Relaxed structures: Immm RbO(011) on P42/mnm MgTa2O6(101)

5 cells of RbO(011) on 2 of MgTa2O6(101), with [01-1] along [010]; the film is strained by +2.2% and −0.4% in the plane and −0.7% along its normal. The learned potential PET-MAD placed the film on the substrate, for up to three pairs of terminations. DFT then relaxed up to 6 Å on each side of the interface, with the rest of the substrate held and the rest of the film rigid, and the same atoms of each slab alone.

The interface (20 Mg, 160 O, 40 Rb and 40 Ta atoms), relaxed in r2SCAN+rVV10:
260
Lattice="-9.4115 0 0 -4.7057 -10.3119 0 0 0 53.76" pbc="T T F"
O -5.237 -0.033 7.388
O -0.531 -0.033 7.388
O -8.119 -6.923 7.571
O -3.413 -6.923 7.571
Mg -9.259 -8.509 7.799
Mg -4.553 -8.509 7.799
O -10.234 -2.702 8.734
O -5.528 -2.702 8.734
Ta -9.578 -0.923 8.935
Ta -4.872 -0.923 8.935
O -10.769 -7.914 8.956
O -6.064 -7.914 8.956
Ta -11.974 -6.155 9.01
Ta -7.268 -6.155 9.01
O -8.043 -4.457 9.012
O -3.337 -4.457 9.012
O -12.983 -9.677 9.134
O -8.277 -9.677 9.134
O -10.345 -5.424 9.935
O -5.639 -5.424 9.935
Ta -9.393 -3.682 10.208
Ta -4.688 -3.682 10.208
O -6.067 -0.295 10.222
O -1.362 -0.295 10.222
Ta -11.722 -8.868 10.348
Ta -7.016 -8.868 10.348
O -8.409 -1.957 10.294
O -3.704 -1.957 10.294
O -8.044 -7.132 10.434
O -3.338 -7.132 10.434
O -10.363 -8.262 11.637
O -5.658 -8.262 11.637
O -10.778 -3.175 11.573
O -6.072 -3.175 11.573
Mg -9.456 -6.378 11.712
Mg -4.751 -6.378 11.712
Mg -7.094 -1.321 11.709
Mg -2.388 -1.321 11.709
O -12.705 -9.738 11.84
O -7.999 -9.738 11.84
O -8.437 -4.566 11.765
O -3.731 -4.566 11.765
O -10.875 -5.776 12.993
O -6.169 -5.776 12.993
O -5.604 -0.621 12.999
O -0.899 -0.621 12.999
Ta -9.412 -9.155 13.088
Ta -4.706 -9.155 13.088
Ta -7.059 -3.999 13.088
Ta -2.353 -3.999 13.088
O -8.461 -7.436 13.274
O -3.756 -7.436 13.274
O -8.009 -2.28 13.274
O -3.303 -2.28 13.274
O -10.814 -8.457 14.307
O -6.109 -8.457 14.307
O -10.362 -3.301 14.307
O -5.656 -3.301 14.307
Ta -11.764 -6.738 14.493
Ta -7.059 -6.738 14.493
Ta -9.412 -1.582 14.493
Ta -4.706 -1.582 14.493
O -13.22 -10.115 14.589
O -8.515 -10.115 14.589
O -7.955 -4.959 14.589
O -3.25 -4.959 14.589
O -10.362 -6.156 15.771
O -5.656 -6.156 15.771
O -6.109 -1 15.771
O -1.403 -1 15.771
Mg -11.764 -9.451 15.884
Mg -7.059 -9.451 15.884
Mg -9.412 -4.295 15.884
Mg -4.706 -4.295 15.884
O -12.714 -7.59 15.998
O -8.009 -7.59 15.998
O -8.461 -2.434 15.998
O -3.756 -2.434 15.998
O -10.308 -8.786 17.18
O -5.603 -8.786 17.18
O -10.868 -3.63 17.18
O -6.162 -3.63 17.18
Ta -9.411 -7.008 17.276
Ta -4.706 -7.008 17.276
Ta -7.059 -1.852 17.276
Ta -2.353 -1.852 17.276
O -8.461 -5.289 17.462
O -3.756 -5.289 17.462
O -8.009 -0.133 17.462
O -3.303 -0.133 17.462
O -10.814 -6.31 18.494
O -6.109 -6.31 18.494
O -5.656 -1.154 18.494
O -0.95 -1.154 18.494
Ta -9.412 -9.746 18.68
Ta -4.706 -9.746 18.68
Ta -7.059 -4.59 18.68
Ta -2.353 -4.59 18.68
O -8.515 -7.968 18.776
O -3.809 -7.968 18.776
O -7.955 -2.812 18.776
O -3.25 -2.812 18.776
O -10.814 -9.164 19.958
O -6.108 -9.164 19.958
O -10.362 -4.008 19.958
O -5.656 -4.008 19.958
Mg -11.764 -7.303 20.071
Mg -7.059 -7.303 20.071
Mg -9.411 -2.147 20.071
Mg -4.706 -2.147 20.071
O -8.009 -5.442 20.185
O -3.303 -5.442 20.185
O -8.461 -0.286 20.185
O -3.756 -0.286 20.185
O -10.308 -6.639 21.367
O -5.603 -6.639 21.367
O -6.162 -1.483 21.367
O -1.456 -1.483 21.367
Ta -11.764 -10.016 21.463
Ta -7.059 -10.016 21.463
Ta -9.412 -4.86 21.463
Ta -4.706 -4.86 21.463
O -12.714 -8.297 21.649
O -8.009 -8.297 21.649
O -8.461 -3.141 21.649
O -3.756 -3.141 21.649
O -10.362 -9.318 22.681
O -5.656 -9.318 22.681
O -10.814 -4.162 22.681
O -6.109 -4.162 22.681
Ta -2.34 -2.446 22.822
Ta -9.411 -7.605 22.895
Ta -4.711 -7.598 22.907
Ta -7.048 -2.445 22.851
O -8.533 -5.82 22.979
O -3.819 -5.821 22.975
O -7.957 -0.668 22.953
O -3.249 -0.672 22.95
O -5.643 -1.868 24.134
O -0.968 -1.859 24.142
Mg -9.425 -10.291 24.226
Mg -4.73 -10.281 24.23
O -10.787 -7.023 24.21
O -6.083 -7.017 24.218
Mg -7.124 -5.204 24.246
Mg -2.384 -5.21 24.229
O -8.021 -3.303 24.336
O -3.291 -3.337 24.313
O -13.119 -8.42 24.401
O -8.422 -8.42 24.402
O -10.414 -4.444 25.537
O -5.689 -4.445 25.483
O -10.736 -9.626 25.641
O -6.054 -9.62 25.626
Ta -9.408 -2.707 25.614
Ta -4.614 -2.725 25.591
O -8.364 -0.993 25.673
O -3.656 -0.999 25.694
Ta -11.718 -7.898 25.762
Ta -7.037 -7.919 25.779
O -7.99 -6.177 26.046
O -3.28 -6.171 25.995
Ta -4.913 -5.438 26.876
O -5.847 -1.89 26.858
O -1.086 -1.808 26.903
O -5.657 -7.157 26.962
O -10.379 -7.132 26.962
Ta -9.623 -5.397 26.966
O -8.427 -3.701 27.015
O -3.706 -3.716 27.007
Ta -7.188 -0.373 26.955
Ta -2.475 -0.407 27.006
O -12.55 -8.912 27.245
O -7.831 -8.92 27.266
Mg -6.888 -3.1 28.088
O -5.757 -4.674 28.334
O -10.494 -4.705 28.422
O -7.616 -1.258 28.509
O -2.998 -1.278 28.514
Mg -2.549 -3.258 28.663
Rb -13.733 -9.643 30.412
Rb -9.268 -7.464 30.388
Rb -4.84 -0.976 30.494
Rb -4.662 -5.707 30.622
O -2.699 -3.592 30.596
Rb -9.121 -3.308 30.588
O -7.469 -5.423 31.139
O -7.527 -9.509 31.168
O -12.108 -7.555 31.213
O -7.373 -1.334 31.449
O -3.736 -3.31 31.647
O -8.48 -5.421 32.242
O -8.486 -9.506 32.313
O -3.7 -7.575 32.329
O -8.53 -1.327 32.377
Rb -11.311 -5.403 32.637
Rb -1.958 -1.309 32.591
Rb -6.639 -7.527 32.779
Rb -6.52 -3.46 32.819
Rb -11.285 -9.516 32.914
Rb -8.53 -9.551 35.108
Rb -3.844 -7.506 35.1
Rb -8.557 -5.436 35.081
Rb -3.789 -3.364 35.101
Rb -8.569 -1.309 35.119
O -11.432 -9.544 35.594
O -6.726 -7.482 35.594
O -11.432 -5.419 35.594
O -6.726 -3.357 35.594
O -2.02 -1.295 35.594
O -12.37 -9.575 36.784
O -7.664 -7.513 36.784
O -2.958 -5.45 36.784
O -7.664 -3.388 36.784
O -2.958 -1.326 36.784
Rb -5.85 -9.555 37.291
Rb -10.555 -7.492 37.291
Rb -5.85 -5.43 37.291
Rb -10.555 -3.368 37.291
Rb -5.85 -1.305 37.291
Rb -12.465 -9.575 39.602
Rb -7.759 -7.512 39.602
Rb -3.053 -5.45 39.602
Rb -7.759 -3.388 39.602
Rb -3.053 -1.325 39.602
O -5.953 -9.544 40.105
O -10.658 -7.482 40.105
O -5.953 -5.419 40.105
O -10.658 -3.357 40.105
O -5.953 -1.295 40.105
O -6.89 -9.575 41.295
O -11.596 -7.513 41.295
O -6.89 -5.45 41.295
O -2.185 -3.388 41.295
O -6.89 -1.326 41.295
Rb -9.782 -9.555 41.801
Rb -5.076 -7.492 41.801
Rb -9.782 -5.43 41.801
Rb -5.076 -3.368 41.801
Rb -9.782 -1.305 41.801
Rb -6.972 -9.58 44.119
Rb -11.677 -7.518 44.119
Rb -6.972 -5.455 44.119
Rb -2.266 -3.393 44.119
Rb -6.972 -1.331 44.119
O -9.847 -9.58 44.635
O -5.142 -7.517 44.635
O -9.847 -5.455 44.635
O -5.142 -3.392 44.635
O -9.847 -1.33 44.635
O -10.828 -9.572 45.793
O -6.122 -7.509 45.793
O -10.828 -5.447 45.793
O -6.122 -3.385 45.793
O -1.416 -1.322 45.793
Rb -13.747 -9.572 46.325
Rb -9.041 -7.51 46.325
Rb -4.336 -5.448 46.325
Rb -9.041 -3.385 46.325
Rb -4.336 -1.323 46.325

The strained slab of Immm RbO(011) alone (40 O and 40 Rb atoms), relaxed in r2SCAN+rVV10:
80
Lattice="-9.4115 0 0 -4.7057 -10.3119 0 0 0 28.8" pbc="T T F"
Rb -4.492 -9.524 6.536
Rb -9.199 -7.462 6.534
Rb -4.494 -5.402 6.536
Rb -9.198 -3.338 6.534
Rb -4.497 -1.275 6.536
O -7.404 -9.524 7.081
O -12.107 -7.463 7.083
O -7.401 -5.4 7.082
O -2.699 -3.337 7.08
O -7.402 -1.276 7.082
O -8.42 -9.525 8.2
O -3.712 -7.463 8.202
O -8.419 -5.4 8.199
O -3.715 -3.338 8.2
O -8.419 -1.276 8.199
Rb -11.27 -9.526 8.744
Rb -6.566 -7.463 8.744
Rb -11.271 -5.398 8.743
Rb -6.563 -3.338 8.743
Rb -1.86 -1.276 8.742
Rb -8.48 -9.525 11.053
Rb -3.774 -7.463 11.053
Rb -8.48 -5.4 11.053
Rb -3.775 -3.338 11.054
Rb -8.48 -1.276 11.053
O -11.369 -9.51 11.549
O -6.664 -7.448 11.549
O -11.369 -5.386 11.549
O -6.664 -3.323 11.549
O -1.958 -1.261 11.549
O -12.307 -9.541 12.739
O -7.601 -7.479 12.739
O -2.896 -5.417 12.739
O -7.601 -3.354 12.739
O -2.896 -1.292 12.739
Rb -5.787 -9.521 13.245
Rb -10.493 -7.459 13.245
Rb -5.787 -5.396 13.245
Rb -10.493 -3.334 13.245
Rb -5.787 -1.272 13.245
Rb -12.402 -9.541 15.556
Rb -7.696 -7.479 15.556
Rb -2.99 -5.416 15.556
Rb -7.696 -3.354 15.556
Rb -2.99 -1.292 15.556
O -5.89 -9.51 16.06
O -10.596 -7.448 16.06
O -5.89 -5.386 16.06
O -10.596 -3.323 16.06
O -5.89 -1.261 16.06
O -6.828 -9.541 17.249
O -11.534 -7.479 17.249
O -6.828 -5.417 17.249
O -2.122 -3.354 17.249
O -6.828 -1.292 17.249
Rb -9.719 -9.521 17.756
Rb -5.013 -7.459 17.756
Rb -9.719 -5.396 17.756
Rb -5.013 -3.334 17.756
Rb -9.719 -1.272 17.756
Rb -6.909 -9.546 20.074
Rb -11.615 -7.484 20.074
Rb -6.909 -5.421 20.074
Rb -2.203 -3.359 20.074
Rb -6.909 -1.297 20.074
O -9.785 -9.546 20.589
O -5.079 -7.484 20.589
O -9.785 -5.421 20.589
O -5.079 -3.359 20.589
O -9.785 -1.296 20.589
O -10.765 -9.538 21.747
O -6.06 -7.476 21.747
O -10.765 -5.413 21.747
O -6.06 -3.351 21.747
O -1.354 -1.288 21.747
Rb -13.684 -9.539 22.279
Rb -8.979 -7.476 22.279
Rb -4.273 -5.414 22.279
Rb -8.979 -3.352 22.279
Rb -4.273 -1.289 22.279
